Relaxed structures from a DFT study of an O vacancy holding one H in amorphous In-Zn oxide (In:Zn = 2:1)

They can include metastable forms and reference structures, such as a clean host or a free molecule. Learned potentials proposed many of the starting structures, and made any amorphous part.

A periodic cell (HIn48O95Zn24, charge +1), relaxed in HSE06:
168
Lattice="13.0123 0 0 0 13.0123 0 0 0 13.0123" pbc="T T T"
O 3.681 1.379 0.57
In 2.874 12.317 0.597
O 10.724 6.509 0.662
In 4.231 9.361 0.83
In 9.209 2.826 0.933
O 0.88 5.574 0.933
O 2.751 7.921 0.886
O 7.761 11.097 0.942
Zn 5.769 4.846 0.977
Zn 7.365 0.15 1.173
O 7.14 6.249 1.175
Zn 9.706 11.024 1.216
Zn 1.22 9.297 1.363
O 0.156 12.123 1.394
In 12.099 1.025 1.568
O 0.941 2.295 1.589
In 7.498 8.965 1.612
O 11.187 2.938 1.685
O 3.988 5.541 1.669
O 2.756 10.53 1.787
O 10.41 12.676 2.179
O 8.166 1.483 2.337
In 0.098 4.127 2.336
O 10.815 9.785 2.296
O 5.751 12.671 2.347
O 5.5 3.195 2.396
In 11.161 7.462 2.403
In 4.561 1.251 2.507
In 2.141 6.715 2.518
O 0.379 7.952 2.548
O 5.485 9.151 2.526
O 8.594 4.141 2.554
O 2.758 0.072 2.667
O 8.931 7.826 2.828
In 12.032 11.448 2.991
In 7.858 6.035 3.172
Zn 5.969 11.041 3.227
Zn 7.235 2.832 3.345
In 3.869 4.181 3.276
O 11.647 5.402 3.316
Zn 10.41 3.882 3.377
O 1.947 4.924 3.494
Zn 9.388 0.636 3.623
O 12.538 0.525 3.716
O 7.713 10.223 3.675
In 1.467 1.375 3.764
In 2.664 11.371 3.803
O 0.794 10.497 3.95
In 9.732 9.476 4.118
O 3.518 2.238 4.152
O 0.254 3.073 4.219
Zn 4.621 8.695 4.225
O 2.829 7.698 4.303
O 11.3 8.04 4.468
O 10.113 2.356 4.617
In 0.477 8.351 4.596
O 4.4 10.638 4.64
O 11.223 11.006 4.869
O 9.185 5.613 5.003
H 5.61 4.699 5.118
Zn 11.944 1.834 5.239
O 6.838 2.565 5.189
Zn 0.933 4.567 5.216
O 4.648 4.679 5.219
O 8.59 12.661 5.164
O 1.771 12.885 5.37
Zn 7.534 10.884 5.481
In 11.151 6.223 5.556
O 0.254 6.461 5.686
O 5.284 7.663 5.837
In 0.112 11.479 5.791
O 5.493 0.08 5.898
In 4.793 2.08 5.869
In 7.255 6.404 5.865
In 3.518 6.502 5.934
In 9.068 3.709 6.043
O 9.101 9.838 6.068
O 0.647 9.375 6.354
In 7.426 0.837 6.501
O 11.033 4.358 6.49
O 2.282 4.959 6.548
Zn 4.835 11.429 6.476
In 10.057 11.825 6.502
O 0.202 2.327 6.798
O 11.825 12.908 6.815
O 7.583 4.84 7.24
O 6.618 10.531 7.16
In 1.426 0.707 7.373
O 8.741 2.242 7.417
O 3.17 1.948 7.463
Zn 1.023 6.476 7.52
O 10.914 7.444 7.462
Zn 12.191 8.947 7.536
O 2.753 7.512 7.635
O 7.638 7.594 7.581
In 5.67 8.731 7.641
O 5.85 2.025 7.704
O 1.047 11.537 7.723
In 9.376 8.813 7.809
O 4.063 10.216 7.775
Zn 2.823 3.773 7.906
In 2.062 9.608 7.924
O 8.582 12.577 7.918
In 12.065 3.518 7.987
O 11.031 10.429 7.954
Zn 7.155 3.198 8.463
O 0.127 5.17 8.701
O 0.352 8.063 8.835
In 12.155 11.987 8.817
In 4.549 1.041 9.003
Zn 9.438 1.318 8.97
In 7.835 6.013 9.079
In 7.484 11.217 9.104
O 5.288 7.463 9.181
O 0.438 0.712 9.264
O 3.15 12.538 9.325
O 3.057 4.907 9.419
O 9.834 5.59 9.44
In 11.606 6.674 9.457
O 10.983 2.87 9.619
O 8.743 9.545 9.589
O 5.858 12.531 9.601
In 3.276 7.139 9.708
O 6.551 4.511 9.844
O 10.717 0.15 9.917
O 2.649 9.304 9.989
In 4.182 10.889 10.005
O 7.927 2.079 10.058
O 6.009 9.956 10.353
Zn 1.609 12.591 10.385
O 0.166 11.125 10.47
O 4.371 2.256 10.62
In 1.134 4.772 10.602
In 12.215 1.585 10.695
In 4.644 4.337 10.816
Zn 10.394 4.337 10.813
O 11.477 8.294 10.781
In 0.587 8.887 10.818
Zn 7.074 0.603 10.869
O 7.818 6.883 10.998
O 1.657 6.819 11.125
In 6.078 7.92 11.122
O 8.098 11.844 11.063
O 12.11 5.34 11.152
O 0.652 2.877 11.276
Zn 7.551 3.535 11.328
In 9.801 9.324 11.37
O 4.492 6.479 11.514
In 9.802 12.845 11.793
O 2.807 4.176 12.093
O 1.582 0.12 12.229
In 6.425 11.105 12.245
O 9.099 4.294 12.311
Zn 5.132 1.825 12.376
O 4.164 11.044 12.387
O 10.591 10.998 12.409
O 11.73 0.605 12.471
O 5.936 3.652 12.477
In 12.694 11.566 12.487
O 6.175 0.208 12.556
O 8.721 1.268 12.718
In 1.976 2.296 12.742
O 0.467 9.64 12.715
In 2.862 6.106 12.835
In 8.774 6.42 12.843
Zn 12.344 6.011 12.887
O 6.053 9.018 12.918
O 8.828 8.547 12.995

A periodic cell (HIn48O95Zn24, charge +1), relaxed in r2SCAN:
168
Lattice="13.0123 0 0 0 13.0123 0 0 0 13.0123" pbc="T T T"
O 3.837 1.374 0.623
In 3.001 12.359 0.685
O 10.722 6.538 0.776
In 9.355 2.773 0.9
O 0.868 5.656 0.944
O 2.754 7.961 0.914
In 4.266 9.375 0.87
O 7.766 11.063 0.999
Zn 5.898 4.875 1.085
Zn 9.716 11.056 1.186
O 7.337 6.242 1.279
Zn 7.248 13.01 1.345
Zn 1.272 9.38 1.445
O 0.258 12.143 1.426
In 12.219 1.047 1.534
O 1.14 2.216 1.556
O 11.395 3.017 1.631
In 7.495 8.895 1.645
O 4.094 5.628 1.756
O 2.816 10.572 1.862
In 0.351 4.046 2.131
O 10.455 12.735 2.12
O 8.14 1.375 2.279
O 10.841 9.896 2.291
In 11.226 7.727 2.376
O 5.578 12.6 2.363
O 5.569 3.262 2.488
O 8.802 3.895 2.505
In 4.585 1.349 2.615
In 2.183 6.751 2.563
O 0.413 7.993 2.568
O 5.487 9.132 2.585
O 2.778 0.169 2.749
In 8.692 5.91 2.938
O 8.98 7.973 2.879
In 12.072 11.522 3.011
Zn 7.323 2.842 3.333
Zn 5.94 11.023 3.318
Zn 10.745 3.69 3.475
In 4.068 4.366 3.491
O 2.005 4.93 3.517
O 10.817 5.67 3.531
Zn 9.368 0.586 3.607
O 12.565 0.609 3.705
O 7.699 10.278 3.723
In 1.465 1.498 3.805
In 2.687 11.467 3.873
O 0.82 10.559 3.999
O 0.02 3.264 4.059
O 3.521 2.383 4.249
In 9.736 9.597 4.176
Zn 4.557 8.729 4.254
O 2.754 7.773 4.36
O 11.394 8.277 4.461
O 10.103 2.24 4.615
O 7.834 5.147 4.64
In 0.513 8.404 4.651
O 4.388 10.65 4.717
O 11.208 11.152 4.88
O 6.872 2.438 5.184
Zn 0.804 4.603 5.196
O 8.584 12.652 5.185
O 1.74 0.002 5.402
Zn 11.833 1.623 5.365
O 4.795 4.983 5.374
Zn 7.504 10.905 5.525
In 10.934 6.476 5.578
O 0.107 6.47 5.665
H 9.212 7.181 5.724
O 5.241 7.7 5.817
In 0.113 11.501 5.846
O 5.432 0.088 5.936
In 4.796 2.13 5.947
In 8.784 3.63 5.88
In 6.629 6.037 6.008
In 3.412 6.494 5.959
O 9.12 9.948 6.144
O 10.673 4.52 6.323
O 0.609 9.416 6.43
In 7.402 0.784 6.553
O 2.12 4.964 6.566
Zn 4.794 11.458 6.562
In 10.068 11.893 6.577
O 0.098 2.536 6.717
O 11.868 0.065 6.764
O 6.587 10.533 7.179
In 1.333 0.872 7.345
O 8.777 2.214 7.381
O 7.513 4.718 7.36
O 3.143 2.004 7.533
Zn 0.908 6.53 7.497
O 7.393 7.449 7.592
O 10.989 7.519 7.608
In 9.18 8.534 7.601
O 2.674 7.516 7.65
In 5.609 8.729 7.665
Zn 12.138 9.074 7.667
O 1.075 11.632 7.745
O 5.839 2.006 7.774
In 11.804 3.737 7.826
O 4.035 10.217 7.826
Zn 2.75 3.826 7.916
In 2.016 9.643 8.012
O 11.107 10.62 7.975
O 8.576 12.6 7.979
Zn 7.169 3.149 8.531
O 0.016 5.242 8.694
O 0.373 8.18 8.908
In 12.234 12.071 8.876
Zn 9.472 1.352 8.954
In 4.541 1.05 9.095
In 7.803 5.946 9.112
In 7.528 11.149 9.091
O 5.2 7.437 9.198
O 0.499 0.799 9.296
O 9.837 5.583 9.4
O 8.795 9.454 9.424
O 3.192 12.516 9.368
O 3.018 4.896 9.468
In 11.583 6.74 9.543
O 10.964 2.925 9.55
In 3.214 7.126 9.73
O 5.906 12.516 9.655
O 10.757 0.218 9.918
O 7.92 2.057 10.026
O 6.541 4.459 9.951
O 2.68 9.303 10.077
In 4.21 10.877 10.078
O 6.057 9.921 10.358
Zn 1.659 12.636 10.41
O 0.247 11.157 10.511
In 1.094 4.791 10.607
In 12.216 1.694 10.676
O 4.294 2.205 10.788
Zn 10.371 4.333 10.792
Zn 7.155 0.546 10.85
In 4.654 4.317 10.903
O 11.485 8.294 10.933
In 0.611 8.902 10.909
O 7.829 6.925 10.966
In 6.047 7.894 11.118
O 8.211 11.728 11.073
O 12.08 5.342 11.197
O 1.634 6.816 11.187
In 9.763 9.408 11.284
O 0.676 2.914 11.354
Zn 7.622 3.454 11.402
O 4.505 6.463 11.557
In 9.868 12.864 11.806
O 2.849 4.205 12.168
O 1.71 0.122 12.26
O 9.146 4.362 12.304
In 6.5 11.052 12.254
O 8.893 1.5 12.443
O 4.247 11.049 12.426
O 10.647 11.015 12.405
O 11.825 0.624 12.457
Zn 5.312 1.806 12.461
In 12.758 11.592 12.518
O 6.347 0.181 12.589
In 2.176 2.242 12.633
O 6.014 3.651 12.573
In 8.83 6.476 12.762
O 0.471 9.649 12.806
In 2.908 6.132 12.891
Zn 12.297 6.079 12.9
O 6.078 8.963 12.949
O 8.861 8.602 12.971

A periodic cell (HIn48O95Zn24, charge +1), relaxed in HSE06:
168
Lattice="13.0123 0 0 0 13.0123 0 0 0 13.0123" pbc="T T T"
O 3.818 1.383 0.618
In 3.037 12.36 0.658
O 10.719 6.57 0.771
In 9.339 2.766 0.898
O 2.77 7.943 0.923
In 4.269 9.37 0.873
O 0.858 5.628 0.968
O 7.754 11.052 0.997
Zn 5.885 4.877 1.083
Zn 9.712 11.07 1.194
Zn 7.244 0.024 1.322
O 7.342 6.237 1.28
Zn 1.275 9.356 1.416
O 0.203 12.128 1.424
In 12.198 1.032 1.529
O 1.115 2.204 1.541
O 11.381 3.002 1.64
In 7.494 8.893 1.618
O 4.08 5.613 1.754
O 2.811 10.578 1.829
O 10.448 12.734 2.136
In 0.358 4.02 2.15
O 8.139 1.381 2.292
O 10.818 9.896 2.31
In 11.207 7.735 2.38
O 5.58 12.627 2.366
O 5.555 3.256 2.493
O 8.776 3.911 2.481
In 4.569 1.354 2.599
In 2.179 6.743 2.564
O 0.413 7.988 2.569
O 5.499 9.142 2.573
O 2.774 0.162 2.737
O 8.953 7.98 2.872
In 8.669 5.92 2.95
In 12.051 11.523 3.026
Zn 7.311 2.838 3.341
Zn 5.959 11.036 3.298
Zn 10.683 3.7 3.44
In 4.071 4.362 3.498
O 2.02 4.93 3.51
O 10.783 5.674 3.536
Zn 9.364 0.598 3.618
O 12.559 0.606 3.692
In 1.462 1.47 3.797
O 7.7 10.295 3.757
In 2.677 11.451 3.832
O 0.819 10.567 4
O 0.087 3.231 4.069
In 9.722 9.586 4.187
O 3.544 2.364 4.253
O 2.758 7.772 4.347
Zn 4.573 8.736 4.252
O 11.388 8.268 4.447
O 10.098 2.273 4.628
In 0.498 8.406 4.642
O 7.848 5.16 4.662
O 4.369 10.657 4.69
O 11.224 11.133 4.894
O 6.863 2.431 5.195
Zn 0.833 4.61 5.19
O 8.618 12.663 5.21
Zn 11.842 1.641 5.349
O 4.797 5.061 5.328
O 1.728 0.013 5.402
In 10.925 6.477 5.579
Zn 7.533 10.919 5.559
O 0.098 6.47 5.657
H 9.218 7.204 5.718
O 5.254 7.717 5.833
In 0.127 11.497 5.847
O 5.486 0.043 5.944
In 4.798 2.037 5.94
In 8.782 3.645 5.906
In 6.624 6.04 6.013
In 3.413 6.523 5.951
O 9.145 9.943 6.158
O 10.654 4.544 6.363
O 0.619 9.408 6.418
Zn 4.806 11.416 6.542
In 7.428 0.788 6.559
O 2.145 4.978 6.563
In 10.092 11.889 6.585
O 0.077 2.549 6.74
O 11.891 0.061 6.751
O 6.603 10.508 7.206
In 1.309 0.887 7.328
O 8.761 2.226 7.392
O 7.496 4.724 7.365
O 3.138 1.984 7.522
Zn 0.912 6.523 7.489
O 7.401 7.439 7.613
O 10.978 7.533 7.619
In 9.172 8.539 7.618
O 2.676 7.51 7.653
In 5.62 8.723 7.676
Zn 12.141 9.077 7.66
O 1.087 11.621 7.74
O 5.824 1.979 7.766
In 11.804 3.756 7.836
O 4.037 10.199 7.823
Zn 2.766 3.819 7.903
In 2.021 9.634 8.004
O 11.133 10.638 7.976
O 8.59 12.595 7.975
Zn 7.136 3.139 8.534
O 0.006 5.257 8.7
O 0.382 8.196 8.905
In 12.254 12.074 8.871
Zn 9.468 1.371 8.966
In 4.548 1.027 9.098
In 7.805 5.936 9.117
In 7.54 11.159 9.1
O 5.183 7.474 9.219
O 0.511 0.789 9.284
O 9.832 5.61 9.43
O 8.809 9.469 9.435
O 3.221 12.498 9.414
O 3.008 4.892 9.467
In 11.581 6.749 9.543
O 10.989 2.936 9.558
O 5.925 12.515 9.648
In 3.209 7.124 9.731
O 10.774 0.228 9.905
O 6.517 4.467 9.934
O 7.927 2.077 10.051
O 2.678 9.303 10.067
In 4.223 10.849 10.068
O 6.064 9.926 10.381
Zn 1.663 12.632 10.415
O 0.239 11.171 10.519
In 1.095 4.799 10.605
In 12.234 1.688 10.661
O 4.327 2.216 10.753
Zn 10.39 4.346 10.799
Zn 7.166 0.547 10.856
In 4.639 4.318 10.896
O 11.492 8.313 10.905
In 0.612 8.914 10.891
O 7.791 6.883 10.984
In 6.042 7.891 11.127
O 8.213 11.743 11.076
O 12.094 5.359 11.203
O 1.646 6.811 11.187
O 0.691 2.912 11.321
In 9.777 9.406 11.288
Zn 7.597 3.497 11.393
O 4.496 6.456 11.553
In 9.888 12.863 11.779
O 2.842 4.196 12.17
O 1.724 0.122 12.269
O 9.146 4.352 12.304
In 6.502 11.059 12.252
O 11.837 0.625 12.44
Zn 5.288 1.815 12.448
O 4.263 11.038 12.437
O 10.638 11.018 12.404
O 8.894 1.436 12.5
In 12.75 11.583 12.52
O 6.324 0.184 12.58
In 2.144 2.243 12.646
O 5.996 3.663 12.564
In 8.82 6.467 12.767
O 0.476 9.646 12.782
In 2.913 6.119 12.891
Zn 12.296 6.067 12.921
O 8.846 8.588 12.941
O 6.068 8.956 12.948

A periodic cell (HIn48O95Zn24, charge +1), relaxed in r2SCAN:
168
Lattice="13.0123 0 0 0 13.0123 0 0 0 13.0123" pbc="T T T"
O 3.732 1.393 0.614
In 2.87 12.355 0.649
O 10.707 6.498 0.654
In 4.204 9.403 0.832
In 9.234 2.789 0.916
O 0.887 5.614 0.942
O 7.761 11.097 0.948
Zn 6.053 4.647 1.034
O 2.763 7.901 0.998
Zn 7.34 0.096 1.219
O 7.139 6.258 1.203
Zn 9.699 11.003 1.214
Zn 1.206 9.383 1.426
O 0.22 12.098 1.41
In 12.142 1.019 1.601
O 0.968 2.285 1.584
In 7.478 8.95 1.629
O 11.201 2.934 1.7
O 4.281 5.692 1.77
O 2.76 10.562 1.838
H 4.783 6.513 1.905
O 10.433 12.667 2.173
O 8.167 1.428 2.337
In 0.075 4.086 2.293
O 10.807 9.779 2.29
O 5.692 12.639 2.338
In 11.143 7.467 2.397
O 5.55 3.245 2.452
O 8.551 4.111 2.458
O 0.302 8.04 2.547
O 5.436 9.094 2.543
In 4.582 1.296 2.575
In 1.959 6.729 2.58
O 2.768 0.13 2.719
O 8.93 7.823 2.836
In 12.04 11.43 2.993
In 7.893 6.024 3.239
O 11.723 5.429 3.252
Zn 5.932 11.026 3.253
Zn 7.309 2.805 3.374
Zn 10.37 3.961 3.401
O 2.099 4.903 3.485
Zn 9.416 0.618 3.634
In 4.103 4.319 3.55
O 7.681 10.212 3.65
O 12.59 0.501 3.754
In 1.511 1.436 3.838
In 2.675 11.424 3.864
O 0.802 10.518 3.974
In 9.711 9.475 4.122
O 3.592 2.321 4.229
O 0.247 3.098 4.208
Zn 4.531 8.714 4.236
O 2.728 7.742 4.322
O 11.257 8.026 4.489
O 10.148 2.312 4.576
In 0.42 8.401 4.632
O 4.418 10.652 4.669
O 9.327 5.364 4.774
O 11.21 10.993 4.873
O 6.957 2.565 5.22
Zn 0.932 4.571 5.187
O 8.577 12.627 5.153
Zn 11.938 1.781 5.268
O 4.801 4.865 5.447
O 1.827 12.901 5.408
Zn 7.493 10.876 5.456
In 11.134 6.188 5.553
O 0.248 6.468 5.654
In 6.724 6.036 5.769
O 5.193 7.69 5.808
In 0.094 11.547 5.793
O 5.473 0.136 5.897
In 4.878 2.217 5.942
In 3.426 6.481 5.939
In 9.071 3.647 6.022
O 9.062 9.839 6.065
O 0.565 9.419 6.393
In 7.441 0.802 6.526
O 11.042 4.329 6.509
Zn 4.829 11.491 6.505
In 10.032 11.795 6.525
O 2.171 4.946 6.6
O 0.265 2.275 6.771
O 11.774 12.947 6.807
O 6.599 10.557 7.147
O 7.588 4.769 7.225
In 1.538 0.697 7.441
O 8.804 2.199 7.434
O 10.88 7.424 7.435
O 3.233 2.007 7.513
Zn 0.955 6.49 7.519
O 7.513 7.495 7.468
O 2.696 7.526 7.633
In 5.667 8.721 7.603
Zn 12.109 8.976 7.573
In 9.248 8.694 7.74
O 1.031 11.57 7.733
O 5.923 2.008 7.76
O 4.049 10.24 7.769
Zn 2.819 3.806 7.938
In 2.034 9.625 7.911
In 12.112 3.46 7.972
O 10.977 10.45 8.008
O 8.576 12.566 7.953
Zn 7.234 3.187 8.48
O 0.092 5.171 8.704
O 0.293 8.053 8.831
In 12.151 12.013 8.82
Zn 9.483 1.296 8.981
In 7.771 6.019 9.031
In 4.576 1.081 9.054
In 7.468 11.191 9.104
O 5.276 7.442 9.159
O 0.443 0.744 9.291
O 3.118 12.59 9.257
O 9.781 5.585 9.43
O 3.041 4.923 9.465
In 11.557 6.672 9.452
O 8.662 9.449 9.545
O 11 2.87 9.628
In 3.26 7.157 9.692
O 5.846 12.531 9.666
O 6.528 4.485 9.851
O 10.734 0.154 9.952
O 2.626 9.317 9.982
In 4.153 10.916 9.988
O 7.955 2.059 10.054
O 5.98 9.952 10.347
Zn 1.624 12.616 10.403
O 0.186 11.136 10.471
In 1.104 4.796 10.593
In 12.232 1.61 10.744
O 4.267 2.26 10.699
Zn 10.368 4.33 10.79
O 11.448 8.29 10.806
In 0.553 8.897 10.813
Zn 7.141 0.593 10.913
In 4.644 4.352 10.875
O 7.789 6.854 10.99
O 1.616 6.848 11.123
In 6.068 7.927 11.111
O 8.132 11.781 11.066
O 12.08 5.341 11.162
O 0.682 2.912 11.316
Zn 7.588 3.524 11.303
In 9.751 9.34 11.333
O 4.466 6.52 11.53
In 9.823 12.819 11.825
O 1.605 0.153 12.235
O 2.865 4.235 12.207
In 6.416 11.085 12.237
O 9.105 4.289 12.302
Zn 5.16 1.771 12.374
O 10.616 10.968 12.421
O 4.131 11.063 12.383
O 11.748 0.599 12.509
O 5.994 3.576 12.48
In 12.718 11.562 12.495
O 6.202 0.176 12.571
O 8.706 1.265 12.675
In 2.048 2.318 12.745
O 0.529 9.641 12.729
In 2.807 6.198 12.817
In 8.766 6.419 12.829
Zn 12.326 6.025 12.886
O 6.032 9.015 12.932
O 8.801 8.557 12.988

A periodic cell (HIn48O95Zn24, charge +1), relaxed in HSE06:
168
Lattice="13.0123 0 0 0 13.0123 0 0 0 13.0123" pbc="T T T"
O 3.724 1.398 0.599
O 10.703 6.544 0.65
In 2.919 12.352 0.623
In 4.212 9.394 0.847
In 9.225 2.793 0.925
O 0.891 5.617 0.942
Zn 6.044 4.658 1.032
O 2.779 7.885 0.997
O 7.747 11.081 0.96
Zn 7.33 0.107 1.214
O 7.16 6.258 1.217
Zn 9.697 11.019 1.22
Zn 1.209 9.377 1.408
O 0.162 12.089 1.415
In 12.12 1.014 1.579
O 0.947 2.289 1.562
In 7.478 8.944 1.62
O 11.191 2.927 1.69
O 4.295 5.683 1.77
O 2.757 10.569 1.817
H 4.784 6.505 1.909
O 10.42 12.676 2.182
O 8.16 1.437 2.335
In 0.069 4.082 2.275
O 10.795 9.793 2.312
O 5.68 12.663 2.346
In 11.14 7.472 2.405
O 5.526 3.242 2.451
O 8.532 4.113 2.46
O 5.447 9.105 2.544
In 4.565 1.309 2.553
In 1.954 6.732 2.574
O 0.309 8.045 2.554
O 2.76 0.133 2.698
O 8.921 7.838 2.837
In 12.018 11.452 3.014
O 11.745 5.433 3.212
Zn 5.941 11.038 3.247
In 7.904 6.033 3.253
Zn 7.29 2.804 3.379
Zn 10.361 3.993 3.39
O 2.118 4.916 3.467
Zn 9.408 0.638 3.638
In 4.107 4.314 3.564
O 12.567 0.539 3.722
O 7.678 10.226 3.681
In 1.493 1.424 3.8
In 2.655 11.429 3.833
O 0.796 10.528 3.982
In 9.703 9.479 4.124
O 3.594 2.304 4.23
O 0.284 3.11 4.189
Zn 4.533 8.727 4.243
O 2.72 7.747 4.315
O 11.256 8.027 4.483
O 10.132 2.353 4.586
In 0.416 8.408 4.63
O 4.382 10.663 4.65
O 9.374 5.362 4.753
O 11.224 10.992 4.886
Zn 11.944 1.853 5.213
O 6.874 2.506 5.206
Zn 0.956 4.604 5.157
O 8.615 12.637 5.176
O 4.778 4.97 5.4
O 1.789 12.918 5.384
Zn 7.524 10.888 5.489
In 11.13 6.217 5.575
In 6.692 6.04 5.747
O 0.238 6.479 5.652
O 5.192 7.718 5.83
In 0.106 11.514 5.811
O 5.523 0.053 5.913
In 4.846 2.059 5.927
In 3.413 6.516 5.937
In 9.089 3.685 6.04
O 9.092 9.834 6.075
O 0.581 9.404 6.4
In 7.461 0.806 6.522
O 11.028 4.374 6.544
Zn 4.84 11.421 6.503
In 10.058 11.792 6.539
O 2.181 4.955 6.594
O 0.196 2.298 6.774
O 11.815 12.901 6.836
O 7.581 4.782 7.199
O 6.624 10.52 7.177
In 1.454 0.722 7.397
O 8.782 2.22 7.42
O 3.196 1.959 7.508
Zn 0.956 6.478 7.521
O 10.869 7.435 7.45
O 7.523 7.492 7.517
O 2.686 7.522 7.645
In 5.687 8.702 7.626
Zn 12.116 8.971 7.581
O 5.882 1.975 7.747
O 1.069 11.567 7.732
In 9.242 8.701 7.753
O 4.061 10.205 7.788
Zn 2.835 3.792 7.912
In 2.048 9.622 7.919
O 8.587 12.565 7.945
In 12.091 3.494 7.988
O 10.996 10.451 8.015
Zn 7.182 3.18 8.454
O 0.093 5.172 8.72
O 0.284 8.044 8.848
In 12.163 12 8.828
Zn 9.466 1.312 8.979
In 7.794 6.001 9.033
In 4.564 1.042 9.06
In 7.489 11.197 9.111
O 5.247 7.475 9.192
O 0.456 0.728 9.284
O 9.797 5.597 9.447
O 3.164 12.538 9.351
O 3.042 4.906 9.459
In 11.567 6.679 9.469
O 11.013 2.875 9.638
O 8.701 9.477 9.554
O 5.875 12.522 9.644
In 3.251 7.144 9.697
O 6.523 4.491 9.827
O 10.74 0.163 9.938
O 7.942 2.067 10.049
O 2.618 9.306 9.983
In 4.181 10.871 9.998
O 6.002 9.948 10.379
Zn 1.621 12.601 10.409
O 0.173 11.134 10.482
In 1.113 4.787 10.597
In 12.242 1.601 10.723
O 4.312 2.263 10.67
Zn 10.387 4.339 10.808
O 11.454 8.29 10.816
In 0.555 8.9 10.809
Zn 7.137 0.58 10.892
In 4.642 4.348 10.864
O 7.771 6.83 10.994
O 1.628 6.834 11.124
In 6.066 7.911 11.127
O 8.138 11.791 11.073
O 12.1 5.344 11.172
O 0.698 2.893 11.285
Zn 7.582 3.535 11.293
In 9.768 9.34 11.345
O 4.463 6.498 11.531
In 9.833 12.83 11.804
O 2.854 4.222 12.2
In 6.432 11.081 12.244
O 1.617 0.137 12.253
O 9.101 4.294 12.308
Zn 5.161 1.783 12.367
O 4.164 11.047 12.41
O 10.605 10.98 12.42
O 11.762 0.595 12.485
O 5.989 3.595 12.469
In 12.71 11.553 12.503
O 6.205 0.179 12.561
O 8.739 1.264 12.684
In 2.028 2.308 12.743
O 0.52 9.636 12.717
In 2.811 6.182 12.814
In 8.76 6.423 12.833
Zn 12.324 6.053 12.891
O 6.024 8.998 12.939
O 8.784 8.556 12.967
